Relaxed structures from a DFT study of one Ru atom on free-standing monolayer 1T-HfS2 with two S vacancies, one in each face and as close as they can be

They can include metastable forms and reference structures, such as a clean host or a free molecule. Learned potentials proposed many of the starting structures, and made any amorphous part.

A slab (Hf16RuS30, net moment 2 μB), relaxed in r2SCAN+rVV10:
47
Lattice="14.5334 0 0 -7.2667 12.5863 0 0 0 17" pbc="T T F"
S 0.88 2.6 6.962
S 4.569 2.64 6.987
S 11.695 2.613 6.964
S 9.952 5.748 6.976
S -0.928 5.764 6.958
S 2.758 5.801 7.015
S 8.108 8.825 6.964
S -2.741 8.904 6.959
S 0.946 8.939 7.023
S -4.576 12.052 6.962
S -0.865 12.077 7.015
S 8.162 2.608 7.065
S 6.337 5.768 7.065
S 4.568 9.015 7.13
S 2.822 12.038 7.13
Hf 2.813 1.626 8.274
Hf -0.981 1.737 8.364
Hf 11.758 4.742 8.417
Hf 0.911 4.752 8.393
Hf 9.984 7.815 8.418
Hf -0.906 7.87 8.362
Hf -6.255 10.872 8.365
Hf -2.698 11.003 8.393
Hf 6.406 1.574 8.498
Hf 8.145 4.705 8.475
Hf 4.564 4.764 8.498
Hf 2.739 7.873 8.486
Hf 0.919 11.025 8.486
Hf 10.019 1.57 8.552
Hf 6.367 7.895 8.552
Hf 4.523 11.005 8.714
Ru 6.621 12.216 9.67
S 4.437 0.512 9.824
S 2.66 3.59 9.824
S -0.905 3.699 9.847
S -2.719 6.823 9.845
S -4.518 9.957 9.847
S 6.337 3.661 9.937
S 9.994 3.726 9.908
S 0.875 6.807 9.853
S 8.222 6.795 9.908
S -0.936 9.943 9.853
S 8.127 0.495 9.957
S 11.741 0.674 10.042
S 4.49 6.795 9.957
S 6.452 9.834 10.042
S 2.68 9.941 10.02

A slab (Hf16RuS30), relaxed in r2SCAN+rVV10:
47
Lattice="14.5334 0 0 -7.2667 12.5863 0 0 0 17" pbc="T T F"
S 1.054 2.827 6.713
S 11.662 2.824 6.702
S 4.655 2.663 6.866
S 2.829 5.839 6.936
S -0.943 5.891 6.907
S 8.19 2.612 6.986
S 0.914 8.905 6.962
S -1.003 12.03 6.998
S 2.835 11.956 6.97
S 6.413 5.765 7.132
S 9.897 5.859 7.066
S 4.679 8.823 7.096
S -2.879 8.951 7.09
S 8.094 8.945 7.373
S -5.131 12.056 7.357
Ru 6.849 12.267 7.83
Hf -0.93 2.109 7.95
Hf 2.853 1.738 8.142
Hf 10.074 1.549 8.254
Hf 0.943 4.882 8.289
Hf 6.415 1.529 8.443
Hf -2.758 4.868 8.379
Hf -0.945 7.932 8.402
Hf 2.706 7.867 8.442
Hf 0.919 11.019 8.353
Hf 4.575 4.731 8.475
Hf 4.584 10.825 8.508
Hf -2.812 11.01 8.517
Hf 8.217 4.661 8.562
Hf 6.342 7.711 8.74
Hf 10.001 7.81 8.684
Hf 8.083 10.65 9.121
S 12.355 0.506 9.397
S 2.636 3.6 9.747
S -0.838 3.738 9.731
S 8.289 0.539 9.8
S 4.422 0.626 9.777
S 10.119 3.552 9.826
S 0.881 6.849 9.838
S -0.922 10.04 9.847
S 6.342 3.603 9.916
S 2.678 9.972 9.894
S 4.411 6.7 10.007
S -2.628 6.799 9.972
S 8.204 6.671 10.107
S -4.377 9.902 10.236
S 6.132 9.714 10.298

A slab (Hf16RuS30, net moment 2 μB), relaxed in r2SCAN+rVV10:
47
Lattice="14.5334 0 0 -7.2667 12.5863 0 0 0 17" pbc="T T F"
S 4.739 2.738 6.939
Ru 6.415 12.097 6.972
S 0.9 2.563 7.101
S 11.722 2.666 7.066
S -0.915 5.773 7.11
S 2.766 5.79 7.116
S 8.169 8.822 7.065
S -2.726 8.91 7.109
S 0.937 8.934 7.094
S 4.606 8.93 7.148
S -4.598 12.087 7.1
S -0.871 12.089 7.115
S 2.768 12.114 7.148
S 8.215 2.66 7.164
S 6.409 5.787 7.164
S 10.004 5.778 7.176
Hf 2.993 1.73 8.162
Hf 13.443 1.546 8.372
Hf 8.059 10.873 8.371
Hf 0.908 4.71 8.513
Hf -0.866 7.893 8.533
Hf -2.734 11.021 8.513
Hf 4.755 11.138 8.545
Hf 6.458 1.558 8.563
Hf 9.993 1.563 8.617
Hf -2.696 4.757 8.622
Hf 4.576 4.816 8.564
Hf -4.497 7.876 8.621
Hf 2.751 7.943 8.562
Hf 6.348 7.876 8.616
Hf 0.987 10.999 8.562
Hf 8.21 4.743 8.653
S 4.454 0.608 9.862
S -0.866 3.626 9.937
S 2.752 3.556 9.862
S 0.931 6.802 9.949
S -4.561 10.026 9.936
S -0.912 9.994 9.949
S 8.174 0.523 10.036
S 6.349 3.668 10.001
S 10.028 3.686 10.05
S -2.675 6.849 10.02
S 4.539 6.821 10.036
S 8.205 6.845 10.05
S 2.742 9.976 9.986
S 11.842 0.607 10.061
S 6.445 9.955 10.06

A slab (Hf16RuS30, net moment 2 μB), relaxed in r2SCAN+rVV10:
47
Lattice="14.5334 0 0 -7.2667 12.5863 0 0 0 17" pbc="T T F"
S 0.813 2.631 6.938
S -4.583 11.978 6.938
S 4.516 2.609 7.013
S -0.947 5.741 6.95
S 9.933 5.737 6.981
S 2.719 5.765 6.964
S -2.77 8.898 6.95
S 0.909 8.918 7
S -0.916 12.062 6.964
S 8.171 2.591 7.051
S 11.818 2.56 7.063
S 6.328 5.784 7.051
S 4.506 9.029 7.138
S 8.125 8.958 7.063
S 2.803 11.977 7.139
Hf -0.954 7.842 8.348
Hf 6.271 1.585 8.438
Hf 4.507 4.642 8.437
Hf 0.91 4.71 8.383
Hf 11.755 4.709 8.38
Hf 2.681 7.769 8.436
Hf 9.953 7.828 8.379
Hf -2.735 11.022 8.383
Hf 0.8 11.027 8.438
Hf 2.504 1.448 8.454
Hf 9.992 1.564 8.488
Hf 8.123 4.691 8.468
Hf 6.348 7.874 8.488
Hf -0.8 1.713 8.626
Hf -6.185 11.039 8.626
Hf 4.265 10.855 8.838
S -2.746 6.807 9.825
S 0.848 6.798 9.836
S -0.957 9.925 9.837
S 4.49 0.472 9.852
S 8.129 0.496 9.885
S 11.859 0.498 9.898
S 2.652 3.656 9.851
S 6.32 3.651 9.906
S 9.985 3.675 9.892
S -0.91 3.763 9.934
S 4.492 6.795 9.884
S 8.173 6.812 9.891
S -4.464 9.92 9.934
S 6.359 10.024 9.898
Ru 0.843 0.489 10.026
S 2.519 9.847 10.062
